Relaxed structures: P-4m2 Si3Ge(112) [diamond structure (110)] on Pnma CaZrO3(100)

1 cell of Si3Ge(112) on 1 of CaZrO3(100), with [1-10] along [001]; the film is strained by +3.1% and +1.9% in the plane and −1.1% along its normal. The learned potential PET-MAD placed the film on the substrate, for up to three pairs of terminations. DFT then relaxed up to 6 Å on each side of the interface, with the rest of the substrate held and the rest of the film rigid, and the same atoms of each slab alone.

The interface (Ca14Ge12H4O42Si36Zr14), relaxed in r2SCAN+rVV10:
122
Lattice="5.572 0 0 0 7.9986 0 0 0 56" pbc="T T F"
O 3.696 0.136 6.565
O 3.696 3.867 6.559
O 0.54 2.001 7.055
Ca 2.909 6.001 7.239
Zr 5.404 0.099 7.477
Ca 2.717 2.005 7.516
Zr 5.404 3.903 7.474
O 5.246 6 7.519
O 1.7 4.42 8.542
O 1.697 7.573 8.546
O 4.57 0.414 9.242
O 4.569 3.583 9.237
O 2.192 2 10.005
Ca 0.105 6 9.964
Zr 2.747 0.003 10.259
Zr 2.748 3.997 10.26
O 3.389 5.998 10.454
Ca 5.497 2.001 10.65
O 1.116 4.466 11.449
O 1.117 7.531 11.451
O 3.882 0.454 12.015
O 3.882 3.545 12.015
O 0.597 2 12.927
Ca 2.711 5.999 12.864
Zr 0 0 13.166
Zr 0 3.999 13.166
O 4.975 5.999 13.405
Ca 2.861 2 13.468
O 1.69 4.454 14.317
O 1.69 7.544 14.317
O 4.475 0.454 14.898
O 4.475 3.545 14.898
Ca 0.075 5.999 15.747
O 2.189 2 15.81
Zr 2.786 0 16.049
Zr 2.786 3.999 16.049
O 3.383 5.999 16.288
Ca 5.497 2 16.351
O 1.096 4.454 17.2
O 1.096 7.544 17.2
O 3.882 0.454 17.781
O 3.882 3.545 17.781
Ca 2.711 5.999 18.63
O 0.597 2 18.693
Zr 0 0 18.932
Zr 0 3.999 18.932
Ca 2.861 2 19.234
O 4.975 5.999 19.171
O 1.69 4.454 20.082
O 1.69 7.544 20.082
O 4.471 0.485 20.639
O 4.5 3.548 20.676
O 2.237 2.015 21.595
Ca 0.051 6.004 21.721
Zr 2.794 4.008 21.769
Zr 2.796 7.986 21.77
O 3.325 6.001 22.003
Ca 5.539 1.98 22.066
O 1.099 7.751 22.925
O 1.179 4.38 23.035
O 3.861 0.374 23.534
O 3.862 3.628 23.589
O 0.431 1.999 24.291
Ca 2.771 5.882 24.35
O 5.14 6.033 24.271
Ca 2.626 1.97 24.576
Zr 5.53 4.034 24.728
Zr 5.546 7.992 24.662
O 1.765 7.577 25.718
O 1.746 3.904 25.804
Ge 4.082 1.498 27.04
Si 4.104 5.382 27.117
Si 2.691 7.478 27.141
Si 2.596 3.604 27.246
Ge 1.199 7.453 29.033
Si 5.377 1.474 29.055
Si 1.155 3.441 29.089
Si 5.408 5.44 29.06
Si 3.984 1.448 30.971
Si 2.615 3.429 30.96
Ge 3.964 5.468 30.974
Si 2.604 7.485 30.984
Si 5.395 1.417 32.883
Ge 1.173 3.455 32.893
Si 5.393 5.491 32.903
Si 1.202 7.453 32.894
Ge 3.959 1.464 34.81
Si 2.607 3.5 34.82
Si 3.988 5.462 34.811
Si 2.609 7.426 34.801
Si 5.393 1.51 36.738
Si 1.202 3.472 36.728
Si 5.395 5.435 36.718
Ge 1.173 7.473 36.727
Si 3.988 1.482 38.646
Si 2.609 3.445 38.635
Ge 3.959 5.482 38.645
Si 2.607 7.518 38.655
Si 5.395 1.455 40.553
Ge 1.173 3.492 40.562
Si 5.393 5.528 40.572
Si 1.202 7.49 40.563
Ge 3.959 1.502 42.48
Si 2.607 3.538 42.49
Si 3.988 5.5 42.48
Si 2.609 7.463 42.47
Si 5.4 1.534 44.407
Si 1.197 3.509 44.39
Si 5.394 5.476 44.378
Ge 1.185 7.499 44.402
Si 3.972 1.512 46.295
Si 2.613 3.482 46.287
Ge 3.973 5.501 46.318
Si 2.628 7.53 46.326
Si 5.397 1.491 48.167
Ge 1.163 3.495 48.184
Si 5.448 5.53 48.2
Si 1.167 7.526 48.173
H 4.575 1.487 49.417
H 4.62 5.537 49.444
H 1.975 7.554 49.432
H 2.025 3.474 49.459

The strained slab of P-4m2 Si3Ge(112) [diamond structure (110)] alone (Ge12H4Si36), relaxed in r2SCAN+rVV10:
52
Lattice="5.572 0 0 0 7.9986 0 0 0 35.84" pbc="T T F"
Ge 4.17 1.468 6.685
Si 3.992 5.425 6.942
Si 2.947 3.401 7.505
Si 3.005 7.486 7.48
Si 5.404 5.417 8.818
Si 5.318 1.47 8.852
Si 1.112 3.415 8.893
Ge 1.111 7.47 8.858
Si 3.98 1.436 10.788
Si 2.621 3.42 10.765
Ge 3.987 5.447 10.768
Si 2.614 7.463 10.791
Si 5.396 1.404 12.696
Ge 1.174 3.441 12.705
Si 5.394 5.477 12.715
Si 1.203 7.439 12.706
Ge 3.96 1.451 14.623
Si 2.608 3.487 14.633
Si 3.989 5.449 14.624
Si 2.61 7.412 14.613
Si 1.203 3.458 16.541
Si 5.396 5.422 16.531
Ge 1.174 7.459 16.54
Si 5.394 1.496 16.55
Si 2.61 3.431 18.448
Si 3.989 1.468 18.458
Ge 3.96 5.469 18.457
Si 2.608 7.505 18.467
Si 5.396 1.441 20.365
Ge 1.174 3.478 20.375
Si 5.394 5.514 20.385
Si 1.203 7.476 20.376
Ge 3.96 1.488 22.292
Si 2.608 3.524 22.302
Si 3.989 5.486 22.293
Si 2.61 7.449 22.283
Si 5.401 1.52 24.22
Si 1.198 3.496 24.202
Si 5.396 5.463 24.191
Ge 1.186 7.486 24.215
Si 3.973 1.499 26.108
Si 2.614 3.468 26.1
Ge 3.974 5.487 26.131
Si 2.629 7.517 26.139
Si 5.399 1.477 27.98
Ge 1.164 3.481 27.996
Si 5.449 5.517 28.013
Si 1.168 7.512 27.985
H 4.576 1.474 29.229
H 1.976 7.541 29.245
H 2.026 3.46 29.271
H 4.621 5.523 29.257
